Relaxed structures: Cmcm BaZnOS(010) on C2/m Ga2O3(100)

3 cells of BaZnOS(010) on 4 of Ga2O3(100), with [001] along [010]; the film is strained by −0.2% and −1.5% in the plane and +1.0% along its normal. The learned potential PET-MAD placed the film on the substrate, for up to three pairs of terminations. DFT then relaxed up to 6 Å on each side of the interface, with the rest of the substrate held and the rest of the film rigid, and the same atoms of each slab alone.

The interface (18 Ba, 64 Ga, 114 O, 18 S and 18 Zn atoms), relaxed in r2SCAN+rVV10:
232
Lattice="6.0793 0 0 0 11.6139 0 0 0 56" pbc="T T F"
O 1.518 1.219 6.981
O 4.557 1.219 6.981
O 1.52 4.522 7
O 4.559 4.522 7
O 1.518 7.026 6.981
O 4.557 7.026 6.981
O 1.52 10.329 7
O 4.559 10.329 7
Ga 3.038 5.777 7.258
Ga 6.077 5.777 7.258
Ga 3.038 11.584 7.258
Ga 6.077 11.584 7.258
Ga 1.519 2.866 7.859
Ga 4.559 2.866 7.859
Ga 1.519 8.673 7.859
Ga 4.559 8.673 7.859
O -0.001 2.855 8.921
O 3.039 2.855 8.921
O -0.001 8.661 8.921
O 3.039 8.661 8.921
O 0 5.8 9.149
O 3.04 5.8 9.149
O 0 11.607 9.149
O 3.04 11.607 9.149
Ga 1.52 5.769 10.164
Ga 4.559 5.769 10.164
Ga 1.52 11.575 10.164
Ga 4.559 11.575 10.164
Ga 3.038 2.958 10.87
Ga 6.077 2.958 10.87
Ga 3.038 8.765 10.87
Ga 6.077 8.765 10.87
O 1.518 4.153 11.005
O 4.558 4.153 11.005
O 1.518 9.96 11.005
O 4.558 9.96 11.005
O 1.519 1.573 11.074
O 4.559 1.573 11.074
O 1.519 7.38 11.074
O 4.559 7.38 11.074
O 0 2.749 12.893
O 3.04 2.749 12.893
O 0 8.556 12.893
O 3.04 8.556 12.893
O 0 0.141 12.981
O 3.04 0.141 12.981
O 0 5.948 12.981
O 3.04 5.948 12.981
Ga 1.52 1.353 13.061
Ga 4.559 1.353 13.061
Ga 1.52 7.16 13.061
Ga 4.559 7.16 13.061
Ga 0 4.341 13.869
Ga 3.04 4.341 13.869
Ga 0 10.148 13.869
Ga 3.04 10.148 13.869
O 1.52 4.299 14.908
O 4.559 4.299 14.908
O 1.52 10.106 14.908
O 4.559 10.106 14.908
O 1.52 1.485 14.992
O 4.559 1.485 14.992
O 1.52 7.292 14.992
O 4.559 7.292 14.992
Ga 0 1.442 16.03
Ga 3.04 1.442 16.03
Ga 0 7.249 16.03
Ga 3.04 7.249 16.03
Ga 1.52 4.431 16.838
Ga 4.559 4.431 16.838
Ga 1.52 10.237 16.838
Ga 4.559 10.237 16.838
O 0 5.643 16.918
O 3.04 5.643 16.918
O 0 11.45 16.918
O 3.04 11.45 16.918
O 0 3.035 17.006
O 3.04 3.035 17.006
O 0 8.842 17.006
O 3.04 8.842 17.006
O 1.52 4.206 18.835
O 4.559 4.206 18.835
O 1.52 10.013 18.835
O 4.559 10.013 18.835
O 1.52 1.599 18.923
O 4.559 1.599 18.923
O 1.52 7.406 18.923
O 4.559 7.406 18.923
Ga 0 2.811 19.003
Ga 3.04 2.811 19.003
Ga 0 8.618 19.003
Ga 3.04 8.618 19.003
Ga 1.52 5.799 19.81
Ga 4.559 5.799 19.81
Ga 1.52 11.606 19.81
Ga 4.559 11.606 19.81
O 0 5.756 20.849
O 3.04 5.756 20.849
O 0 11.563 20.849
O 3.04 11.563 20.849
O 0 2.942 20.933
O 3.04 2.942 20.933
O 0 8.749 20.933
O 3.04 8.749 20.933
Ga 1.52 2.9 21.972
Ga 4.559 2.9 21.972
Ga 1.52 8.707 21.972
Ga 4.559 8.707 21.972
Ga 0 0.081 22.779
Ga 3.04 0.081 22.779
Ga 0 5.888 22.779
Ga 3.04 5.888 22.779
O 1.52 1.293 22.859
O 4.559 1.293 22.859
O 1.52 4.492 22.947
O 4.559 4.492 22.947
O 1.52 7.1 22.859
O 4.559 7.1 22.859
O 1.52 10.299 22.947
O 4.559 10.299 22.947
O 3.053 3.068 24.817
O 6.065 3.068 24.815
O 3.054 5.669 24.758
O 6.065 5.669 24.757
O 3.052 11.468 24.778
O 6.066 11.468 24.778
Ga 1.519 4.258 24.916
Ga 4.559 4.28 24.932
O 3.05 8.897 24.862
O 6.068 8.897 24.861
Ga 1.519 10.084 24.989
Ga 4.559 10.097 24.98
Ga 3.077 1.468 25.694
Ga 6.04 1.469 25.692
Ga 3.077 7.272 25.694
Ga 6.041 7.271 25.692
O 1.518 1.415 26.633
O 1.519 7.259 26.635
O 4.56 1.439 26.78
O 1.518 4.385 26.811
O 4.559 7.244 26.782
O 4.56 4.382 26.866
O 1.519 10.186 26.951
O 4.559 10.19 26.959
Ga 0.018 4.37 27.878
Ga 3.02 4.37 27.874
Ga 3.045 10.176 28.022
Ga 6.073 10.176 28.023
Ga 1.519 1.457 28.484
Ga 1.519 7.267 28.485
Ga 4.558 1.52 28.75
O 0.074 2.751 28.764
O 2.964 2.751 28.757
O 0.075 5.975 28.79
O 2.962 5.976 28.783
Ga 4.558 7.206 28.753
O 0.044 0.225 28.901
O 2.994 0.226 28.897
O 0.043 8.506 28.884
O 2.995 8.504 28.879
S 4.546 2.331 31.239
S 4.546 6.421 31.247
S 4.545 10.18 31.165
Ba 1.505 2.412 32.231
Ba 1.505 6.338 32.23
Ba 1.504 10.182 32.182
Zn 4.545 4.375 32.275
Zn 4.544 0.41 32.414
Zn 4.544 8.341 32.419
O 0.022 4.373 33.532
O 2.988 4.373 33.53
O 0.025 0.485 33.642
O 2.98 0.486 33.639
O 0.027 8.266 33.645
O 2.981 8.266 33.643
Zn 1.504 0.481 34.93
Zn 1.505 4.375 34.854
Zn 1.505 8.269 34.932
Ba 4.545 2.435 34.972
Ba 4.545 6.316 34.972
Ba 4.544 10.183 35.044
S 1.505 2.456 36.113
S 1.505 6.293 36.113
S 1.505 10.183 36.191
S 4.545 0.505 37.58
S 4.545 4.376 37.58
S 4.545 8.248 37.58
Ba 1.506 0.503 38.704
Ba 1.506 4.374 38.704
Ba 1.506 8.245 38.704
Zn 4.546 2.44 38.822
Zn 4.546 6.312 38.822
Zn 4.546 10.183 38.822
O 3.029 2.435 40.097
O 6.067 2.44 40.094
O 3.029 6.306 40.097
O 6.067 6.311 40.094
O 3.029 10.177 40.097
O 6.067 10.182 40.094
Zn 1.508 2.439 41.366
Zn 1.508 6.31 41.366
Zn 1.508 10.181 41.366
Ba 4.547 0.502 41.485
Ba 4.547 4.373 41.485
Ba 4.547 8.245 41.485
S 1.506 0.504 42.608
S 1.506 4.375 42.608
S 1.506 8.247 42.608
S 4.545 2.441 44.065
S 4.545 6.312 44.065
S 4.545 10.183 44.065
Ba 1.503 2.444 45.212
Ba 1.503 6.315 45.212
Ba 1.503 10.186 45.212
Zn 4.539 0.505 45.283
Zn 4.539 4.376 45.283
Zn 4.539 8.248 45.283
O 3.045 0.502 46.574
O 6.023 0.503 46.592
O 3.045 4.373 46.574
O 6.023 4.375 46.592
O 3.045 8.244 46.574
O 6.023 8.246 46.592
Zn 1.502 0.505 47.879
Ba 4.543 2.437 47.894
Zn 1.502 4.376 47.879
Ba 4.543 6.308 47.894
Zn 1.502 8.248 47.879
Ba 4.543 10.18 47.894
S 1.502 2.441 49.078
S 1.502 6.313 49.078
S 1.502 10.184 49.078

The strained slab of Cmcm BaZnOS(010) alone (18 Ba, 18 O, 18 S and 18 Zn atoms), relaxed in r2SCAN+rVV10:
72
Lattice="6.0793 0 0 0 11.6139 0 0 0 32" pbc="T T F"
S 4.541 2.441 7.029
S 4.538 6.311 7.033
S 4.539 10.183 7.035
Zn 4.541 0.508 8.229
Ba 1.504 2.437 8.215
Zn 4.541 4.374 8.228
Ba 1.499 6.308 8.216
Zn 4.54 8.246 8.229
Ba 1.497 10.181 8.221
O 0.011 0.503 9.529
O 2.983 0.509 9.521
O 0.009 4.373 9.527
O 2.982 4.373 9.52
O 0.01 8.243 9.527
O 2.985 8.244 9.524
Zn 1.5 0.507 10.83
Zn 1.499 4.375 10.829
Zn 1.5 8.246 10.831
Ba 4.54 2.441 10.889
Ba 4.538 6.311 10.886
Ba 4.539 10.183 10.884
S 1.5 2.441 12.056
S 1.5 6.311 12.054
S 1.5 10.181 12.052
S 4.542 0.504 13.474
S 4.542 4.376 13.474
S 4.542 8.247 13.474
Ba 1.504 0.502 14.598
Ba 1.504 4.373 14.598
Ba 1.504 8.245 14.598
Zn 4.544 2.439 14.716
Zn 4.544 6.311 14.716
Zn 4.544 10.182 14.716
O 3.026 2.434 15.991
O 6.064 2.439 15.988
O 3.026 6.305 15.991
O 6.064 6.31 15.988
O 3.026 10.177 15.991
O 6.064 10.182 15.988
Zn 1.506 2.438 17.261
Zn 1.506 6.309 17.261
Zn 1.506 10.181 17.261
Ba 4.545 0.501 17.379
Ba 4.545 4.373 17.379
Ba 4.545 8.244 17.379
S 1.503 0.503 18.502
S 1.503 4.375 18.502
S 1.503 8.246 18.502
S 4.542 2.44 19.959
S 4.542 6.311 19.959
S 4.542 10.183 19.959
Ba 1.501 2.443 21.105
Ba 1.501 6.314 21.105
Ba 1.501 10.186 21.105
Zn 4.537 0.504 21.177
Zn 4.537 4.376 21.177
Zn 4.537 8.247 21.177
O 3.042 0.501 22.468
O 6.021 0.503 22.486
O 3.042 4.372 22.468
O 6.021 4.374 22.486
O 3.042 8.244 22.468
O 6.021 8.245 22.486
Zn 1.5 0.504 23.773
Ba 4.54 2.436 23.788
Zn 1.5 4.376 23.773
Ba 4.54 6.308 23.788
Zn 1.5 8.247 23.773
Ba 4.54 10.179 23.788
S 1.499 2.441 24.971
S 1.499 6.312 24.971
S 1.499 10.183 24.971
